Relaxed point defects in Ta2S (Pbcm)

Each is one defect in a periodic cell, named by the atoms that it adds and removes. Nearby atoms may have rearranged, and its site needn't be the most stable one. Unless it was free, the lattice is the bulk crystal's, which may come from another functional.

One interstitial O atom (OS24Ta48), relaxed in r2SCAN with the lattice free:
73
Lattice="-7.4206 0.0019 -15.2687 -14.8069 5.6532 -15.2855 29.6165 -0.0006 30.5687" pbc="T T T"
S -16.139 4.27 -22.934
Ta -14.119 3.405 -21.54
Ta -12.255 3.545 -19.101
Ta -14.937 4.887 -19.099
S -11.816 4.158 -16.795
S -8.719 4.243 -15.264
Ta -8.1 2.254 -13.865
Ta -6.694 5.06 -13.876
S -11.728 4.334 -13.788
Ta -5.307 2.243 -12.896
Ta -9.484 5.071 -12.91
Ta -4.818 4.93 -11.452
Ta -7.464 3.584 -11.45
Ta -5.315 2.242 -9.994
Ta -9.487 5.07 -10.01
S -3.06 1.507 -9.139
S -4.352 4.331 -9.139
Ta -6.692 5.07 -9.03
S -1.333 4.224 -7.637
Ta 0.696 3.414 -6.267
Ta -0.73 0.582 -6.225
S -3.064 1.342 -6.16
S -4.369 4.14 -6.142
Ta 2.048 0.569 -5.27
Ta -2.108 3.45 -5.286
Ta -2.642 0.874 -3.82
Ta 0.061 2.107 -3.84
Ta 2.579 3.523 -3.849
Ta -0.056 4.903 -3.831
Ta 2.037 0.59 -2.361
Ta -2.102 3.468 -2.365
S 4.309 1.197 -1.46
S 3.048 4.124 -1.536
Ta 0.7 3.43 -1.398
Ta -0.718 0.748 -1.325
S 1.337 1.447 0.023
S 6.126 4.266 0.032
Ta 6.708 2.252 1.393
Ta 8.131 5.079 1.416
S 4.37 1.509 1.513
S 3.074 4.331 1.502
Ta 9.496 2.246 2.37
Ta 5.328 5.069 2.379
Ta 7.477 0.758 3.824
Ta 4.837 2.108 3.823
Ta 7.347 3.584 3.828
Ta 9.985 4.935 3.825
Ta 9.494 2.242 5.286
Ta 5.326 5.069 5.287
S 10.454 4.333 6.133
S 11.744 1.506 6.166
Ta 6.701 2.237 6.247
Ta 8.112 5.068 6.26
S 8.708 1.405 7.642
Ta 14.089 0.569 9.023
S 11.728 1.26 9.14
S 10.463 4.146 9.118
Ta 12.707 3.333 9.923
Ta 16.89 0.587 10.006
Ta 12.201 0.653 11.453
Ta 14.855 2.058 11.452
O 13.034 5.184 12.686
Ta 16.891 0.581 12.922
Ta 12.648 3.205 12.86
Ta 14.105 0.572 13.892
S 19.066 1.463 13.867
Ta 15.501 3.354 13.912
S 16.13 1.392 15.292
S 19.178 1.504 16.816
Ta 22.28 0.756 19.122
Ta 19.634 2.105 19.127
Ta 21.503 2.249 21.554
S 23.535 1.412 22.92
